Relaxed structures: amorphous Si57Y29Al14 oxynitride with 38% N

A learned potential made each cell by melting and quenching, and set its density. DFT then relaxed only the atoms.

A cell of the glass (Al5N18O30Si18Y9), relaxed in r2SCAN:
80
Lattice="10.0313 0 0 0 10.0313 0 0 0 10.0313" pbc="T T T"
O 9.116 9.647 0.123
N 0.963 4.415 0.152
Y 7.049 0.491 0.267
O 6.317 3.006 0.355
N 3.579 3.531 0.443
Si 0.539 2.788 0.497
Si 2.552 4.834 0.592
Y 5.037 7.557 0.56
O 7.846 5.291 0.869
Si 3.286 1.959 1.137
O 9.138 2.83 1.333
Si 6.651 4.243 1.359
N 1.598 1.895 1.532
O 5.34 9.602 1.528
O 5.46 5.369 1.63
Y 0.453 9.655 1.884
O 0.317 7.25 1.951
N 2.548 5.346 2.294
O 6.766 7.776 2.265
N 8.198 0.708 2.609
O 4.074 1.933 2.615
Si 8.543 2.404 2.786
N 7.175 3.544 2.869
Si 1.21 6.238 2.879
Y 8.23 6.365 2.935
Si 5.607 8.746 2.872
O 2.231 9.307 2.904
Al 4.304 5.7 2.974
N 4.339 7.606 3.146
Y 2.03 3.028 3.612
O 0.066 5.333 3.579
Si 3.008 8.375 3.923
Si 7.77 9.832 3.967
N 9.706 2.535 4.053
O 8.491 8.343 4.103
Al 4.9 1.638 4.213
O 1.92 7.072 4.234
N 6.014 9.792 4.192
N 4.853 4.636 4.301
Si 6.433 4.037 4.406
O 7.553 5.186 4.87
N 3.329 1.941 5.175
O 1.073 0.48 5.284
Si 9.762 1.385 5.297
N 6.253 2.591 5.334
O 8.453 0.4 5.362
O 1.779 4.44 5.372
N 3.45 9.121 5.376
Y 9.493 4.439 5.666
Si 2.654 0.554 5.879
Al 1.818 6.171 5.865
Al 5.237 9.213 5.883
Y 3.895 4.021 6.213
O 0.179 6.456 6.374
Y 8.899 8.187 6.371
O 9.714 2.348 6.587
O 6.408 8.097 6.578
O 5.368 0.587 6.843
Si 6.206 1.953 6.97
N 3.182 6.084 6.965
O 2.571 0.598 7.505
O 9.918 9.497 7.631
O 5.153 3.037 7.752
O 8.867 4.139 7.986
O 8.057 6.928 8.041
N 7.467 1.685 8.076
Si 8.918 2.501 8.053
Si 6.564 7.531 8.102
Si 3.674 6.843 8.314
O 5.388 6.452 8.521
N 3.763 8.446 8.756
Si 3.093 9.964 8.924
Si 0.152 0.156 9.03
N 0.067 1.881 9.122
O 6.557 8.599 9.316
Al 4.819 2.76 9.432
Y 9.321 5.685 9.373
O 1.588 9.733 9.73
N 3.987 1.098 9.825
O 3.166 6.15 9.791

A cell of the glass (Al4N18O30Si18Y10), relaxed in r2SCAN:
80
Lattice="10.0656 0 0 0 10.0656 0 0 0 10.0656" pbc="T T T"
Si 1.712 0.241 0.241
N 3.408 0.691 0.222
N 5.508 8.287 0.548
O 2.11 8.66 0.463
O 2.931 4.115 0.618
O 5.76 1.837 0.73
O 0.274 4.873 0.737
Y 6.614 3.931 0.947
O 8.344 6.94 0.884
Si 8.842 1.217 1.023
N 0.555 0.864 1.434
O 8.549 2.815 1.512
O 3.651 6.39 1.627
N 7.837 0.126 1.87
Si 5.146 7.178 1.853
Si 3.269 4.811 1.998
O 6.132 5.913 2.039
Y 5.511 0.199 2.175
O 0.417 7.219 2.282
Si 8.911 6.833 2.413
Y 0.104 3.93 2.632
O 4.529 3.872 2.565
O 8.639 5.383 3.088
N 4.676 8.22 3.142
N 2.13 4.961 3.209
Al 0.772 0.597 3.268
Y 2.397 7.454 3.406
O 8.203 7.879 3.414
Si 8.039 9.494 3.379
O 4.03 1.455 3.883
Si 4.68 3.023 3.972
O 1.739 9.421 4.026
O 9.316 0.128 4.181
O 6.249 2.995 4.208
N 1.259 2.109 4.312
N 6.625 9.788 4.289
Si 5.531 8.494 4.618
O 8.891 3.051 4.736
Y 6.999 5.188 4.717
Si 2.464 4.83 4.897
Si 2.815 1.872 5.019
N 3.516 3.473 5.148
O 6.007 7.065 5.199
O 3.151 6.258 5.259
Si 0.268 3.023 5.433
Y 7.614 1.415 5.618
N 0.932 4.588 5.692
O 4.543 8.998 5.815
O 0.618 7.27 5.967
Y 0.647 9.345 5.992
N 8.374 5.612 6.267
N 2.654 0.973 6.504
Si 10.036 5.869 6.51
O 0.203 2.161 6.832
O 5.68 4.861 6.774
Y 4.516 6.708 7.014
O 8.847 10.018 7.008
O 6.623 2.434 7.07
Al 4.034 9.913 7.188
Si 1.588 1.689 7.722
Si 6.092 3.717 7.857
Si 8.006 5.778 7.939
O 3.598 8.492 8.156
N 9.784 5.827 8.253
O 5.109 0.59 8.357
O 3.253 5.549 8.435
O 7.021 7.036 8.378
Si 9.242 0.121 8.595
N 0.989 0.306 8.641
N 1.904 3.053 8.573
N 4.734 3.268 8.919
N 7.371 4.406 8.853
Si 3.171 4.065 9.037
Y 9.699 3.614 9.211
N 8.686 1.441 9.433
O 8.895 8.777 9.367
Si 4.702 1.632 9.547
Al 3.858 8.904 9.832
Al 7.317 7.953 9.866
Y 0.484 6.965 10.043

A cell of the glass (Al5N18O30Si18Y9), relaxed in r2SCAN:
80
Lattice="10.0313 0 0 0 10.0313 0 0 0 10.0313" pbc="T T T"
O 9.686 3.633 0.116
O 6.21 2.878 0.284
Si 0.703 4.867 0.458
O 3.23 7.122 0.611
Si 9.258 2.163 0.703
N 9.838 6.24 0.923
Si 9.493 7.911 0.894
O 0.6 1.33 0.961
O 3.47 0.574 1.172
O 6.701 5.249 1.215
Y 5.109 6.756 1.544
O 0.756 8.579 1.64
O 1.541 4.415 1.804
N 5.655 9.076 1.904
N 8.295 8.209 2.048
Y 2.332 2.319 2.205
N 8.485 2.105 2.274
Si 4.147 9.631 2.286
Y 1.857 6.729 2.505
Y 6.057 1.808 2.603
O 4.426 3.267 2.678
Y 8.282 5.916 2.7
Y 9.718 0.058 2.807
O 3.084 8.6 2.968
Si 6.901 8.555 2.955
N 3.857 5.932 3.283
O 4.248 0.623 3.622
N 6.555 7.022 3.6
Si 4.058 4.358 3.835
N 1.445 0.93 3.875
Si 8.557 2.677 3.922
O 9.361 4.155 3.95
O 7.221 9.836 3.987
O 6.97 3.007 4.201
Al 2.75 9.783 4.287
N 0.372 6.563 4.431
O 2.84 3.553 4.634
Al 5.149 6.515 4.635
O 5.16 4.698 4.998
O 9.629 9.184 5.089
N 8.982 1.654 5.21
Si 9.889 5.144 5.236
Si 0.561 7.876 5.549
O 4.595 7.912 5.498
Al 8.07 0.046 5.552
Al 0.651 0.988 5.559
N 2.091 8.74 5.718
O 0.91 4.329 6.142
O 8.514 5.296 6.089
Si 2.236 3.405 6.161
Y 6.748 3.961 6.336
O 1.845 1.879 6.55
Si 3.474 8.231 6.606
O 6.057 6.079 6.85
N 0.063 7.411 7.082
O 3.282 3.925 7.287
N 7.457 9.584 7.283
O 4.159 9.521 7.424
O 0.049 0.136 7.703
O 6.311 2.401 7.681
N 3.514 6.906 7.727
Y 8.072 6.727 7.82
Si 5.065 6.363 8.1
Al 5.803 9.281 8.09
Si 0.454 8.574 8.214
Si 8.602 10.026 8.518
O 7.423 4.802 8.73
O 5.921 7.614 8.83
Si 3.2 4.226 8.915
N 1.906 8.575 8.958
Y 3.002 0.649 9.076
Si 6.575 1.784 9.118
N 4.796 5.04 9.231
Si 2.527 7.001 9.174
O 5.549 0.526 9.298
N 1.882 5.332 9.269
N 9.098 8.541 9.335
N 8.213 1.333 9.519
O 3.008 2.819 9.681
Si 6.335 4.477 9.863

A cell of the glass (Al4N19O29Si19Y9), relaxed in r2SCAN:
80
Lattice="10.057 0 0 0 10.057 0 0 0 10.057" pbc="T T T"
O 8.075 9.944 0.05
O 2.384 2.751 0.053
Si 4.289 7.823 0.166
O 1.225 5.943 0.521
N 4.685 6.283 0.612
Si 6.712 9.389 0.661
Si 9.781 5.42 1.036
O 4.529 3.735 1.122
Y 6.679 2.919 1.244
O 7.229 7.884 1.178
O 1.045 8.597 1.358
O 3.855 8.752 1.498
O 0.308 1.191 1.728
Si 4.864 5.215 1.913
N 6.137 0.243 2.019
N 0.108 4.059 2.09
Y 2.474 3.236 2.228
N 9.307 6.524 2.258
Si 0.361 9.707 2.348
N 6.396 4.811 2.532
Si 8.173 7.692 2.545
Si 4.545 9.866 2.494
Si 9.704 2.463 2.639
O 3.5 1.146 2.703
N 8.071 2.01 2.799
N 8.762 9.299 2.848
N 3.582 5.369 3.03
Si 7.532 0.455 3.212
Y 2.484 7.427 3.166
Al 9.895 5.408 3.608
O 7.119 7.199 3.753
N 1.336 9.645 3.758
O 0.709 2.415 3.879
Si 6.939 5.466 3.982
N 4.114 9.186 3.989
Si 2.837 0.264 4.056
O 1.009 6.416 4.444
N 8.43 4.91 4.549
O 6.909 0.081 4.663
Al 4.008 5.292 4.84
O 2.711 1.259 5.314
O 3.106 3.877 5.301
N 5.823 5.427 5.296
O 3.507 6.93 5.449
Y 0.316 0.984 5.549
Y 5.583 8.129 5.484
O 8.603 2.363 5.726
Si 8.757 3.959 5.877
Si 3.43 2.533 6.131
O 0.327 4.242 6.085
O 4.971 2.281 6.272
Y 1.564 7.076 6.477
Y 6.852 1.275 6.622
O 1.185 9.259 6.602
Si 6.349 5.361 6.955
O 5.256 9.603 7.032
O 6.772 6.943 7.233
N 7.811 4.39 7.28
N 8.806 0.165 7.45
Si 1.24 3.954 7.4
N 2.302 2.608 7.466
O 2.02 5.32 7.749
O 5.165 4.891 7.924
Si 0.228 9.456 7.935
Si 4.991 0.131 8.534
O 0.1 3.611 8.492
N 0.113 7.862 8.557
O 6.029 1.323 8.809
Si 8.624 4.077 8.799
O 3.462 0.574 8.859
N 0.753 0.686 8.996
Si 2.177 1.602 8.952
Y 7.991 7.451 8.961
Al 8.958 1.073 9.127
Y 3.582 4.807 9.294
O 2.957 7.71 9.287
O 8.182 2.665 9.567
N 5.521 8.88 9.591
N 8.583 5.366 9.864
Al 1.291 7.617 9.93

A cell of the glass (Al5N18O30Si18Y9), relaxed in r2SCAN:
80
Lattice="10.0313 0 0 0 10.0313 0 0 0 10.0313" pbc="T T T"
O 0.902 4.575 0.03
Si 3.259 6.812 0.025
Si 6.88 3.464 0.243
N 8.577 3.103 0.298
Si 8.284 8.374 0.38
O 2.514 0.063 0.547
N 0.704 1.918 0.472
Al 5.598 9.085 0.661
O 8.6 9.894 0.839
N 4.301 7.864 0.878
O 6.731 4.969 0.993
Al 9.126 1.475 1.146
N 3.111 2.735 1.233
N 6.168 2.411 1.341
Si 2.032 1.42 1.372
N 3.074 5.814 1.383
Al 2.125 4.295 1.467
O 8.575 7.187 1.466
Y 9.055 5.004 1.697
Si 4.589 2.41 2.048
O 6.552 8.967 2.172
Si 3.975 6.943 2.279
Al 6.027 4.811 2.626
O 0.928 4.713 2.771
O 9.02 1.646 2.902
N 4.575 0.966 2.955
Y 6.747 0.881 3.144
N 1.627 1.118 3.055
N 4.696 3.745 3.144
N 5.305 6.473 3.296
Y 7.382 7.377 3.362
N 7.6 4.788 3.635
O 3.077 7.345 3.673
Si 0.22 1.388 3.985
Al 3.186 0.963 4.066
O 9.609 7.348 4.27
Y 1.398 6.024 4.51
Si 4.235 3.784 4.726
Si 4.303 6.701 4.748
O 9.898 9.994 4.808
O 7.318 2.138 4.902
Si 7.268 3.788 4.949
O 7.59 8.747 5.112
O 3.355 2.478 5.156
Si 9.237 8.603 5.212
N 0.351 2.434 5.348
N 3.601 5.246 5.344
O 2.822 9.949 5.485
O 5.697 3.818 5.661
N 4.676 7.886 5.89
Si 9.89 3.638 6.377
N 8.21 4.051 6.408
O 0.717 5.018 6.361
O 2.011 7.54 6.448
Si 3.225 8.631 6.425
O 9.471 8.147 6.779
Y 1.973 1.525 6.869
O 5.657 0.481 7.097
Y 7.275 1.881 7.122
Y 6.506 8.343 7.2
O 6.475 6.054 7.36
Y 4.602 4.562 7.612
O 8.208 0.072 7.76
Si 7.568 4.93 7.819
O 0.243 2.99 7.933
O 3.82 2.17 8.011
Si 9.54 9.27 8.039
N 3.459 9.415 8.013
Y 0.774 6.418 8.098
N 0.939 10.028 8.231
Si 4.553 0.711 8.284
N 6.57 3.686 8.574
O 8.856 5.471 8.595
O 3.395 5.942 8.694
O 9.373 8.106 9.194
Si 2.164 9.365 9.184
Si 0.117 3.187 9.594
O 1.936 7.755 9.577
O 6.85 8.302 9.613
O 5.242 0.453 9.699

A cell of the glass (Al4N18O30Si18Y10), relaxed in r2SCAN:
80
Lattice="10.0656 0 0 0 10.0656 0 0 0 10.0656" pbc="T T T"
Y 3.646 2.387 0.017
O 6.21 3.71 0.024
O 7.618 7.609 0.192
Y 9.723 7.841 0.278
N 7.053 1.23 0.949
Al 6.394 6.746 1.005
O 3.254 7.839 0.978
Y 0.667 1.04 1.179
O 3.438 4.406 1.213
O 5.706 8.328 1.644
O 2.895 1.298 1.684
O 9.351 9.505 1.749
O 7.009 5.632 2.2
N 0.67 7.021 2.178
Si 4.211 8.044 2.33
O 10.044 2.73 2.496
Y 7.904 3.366 2.585
Y 7.345 9.843 2.737
Al 3.407 4.938 2.902
Si 0.509 5.616 2.995
N 4.357 6.528 3.086
Si 2.957 0.775 3.219
N 3.742 9.317 3.335
O 6.146 2.666 3.538
O 1.772 4.786 3.482
N 1.312 0.664 3.61
N 9.11 5.103 3.581
Si 7.806 6.181 3.572
O 8.07 7.784 3.551
Y 0.177 8.665 3.781
Si 0.186 1.887 3.891
N 8.73 1.131 3.986
O 3.619 1.989 4.119
Si 4.94 2.869 4.543
Si 5.072 6.088 4.643
N 4.267 4.469 4.671
N 6.791 5.702 4.89
Al 3.433 8.521 4.992
O 0.478 2.865 5.236
O 6.842 9.886 5.212
O 1.756 8.11 5.257
Si 8.244 0.666 5.538
N 4.778 7.462 5.6
O 3.387 10.008 6.037
N 5.213 2.264 6.175
Al 6.107 8.54 6.223
N 9.357 9.59 6.186
N 8.074 2.36 6.269
Si 9.449 3.387 6.39
Y 2.835 3.684 6.537
Si 7.482 5.782 6.508
N 9.112 5.081 6.663
Si 4.398 0.858 6.928
Si 6.621 2.838 7.014
N 7.427 7.455 6.971
Y 1.481 9.132 7.14
O 1.812 5.42 7.152
Si 8.76 8.474 7.394
O 5.484 9.779 7.441
N 6.544 4.556 7.473
O 0.324 3.021 7.701
Si 0.302 5.857 7.69
O 3.344 1.694 7.869
N 0.035 7.517 7.868
O 6.618 1.938 8.417
O 4.058 4.268 8.543
O 2.945 7.907 8.556
O 8.456 9.46 8.663
Si 5.608 4.743 8.91
Si 0.208 3.585 9.27
N 0.415 5.258 9.333
Y 6.474 9.514 9.543
Y 2.8 5.85 9.655
O 5.39 6.134 9.713
Si 3.03 8.945 9.806
O 1.5 9.545 9.828
O 4.205 10.035 9.827
Si 7.241 2.397 9.868
O 1.402 2.722 9.939
O 8.792 3.019 9.86
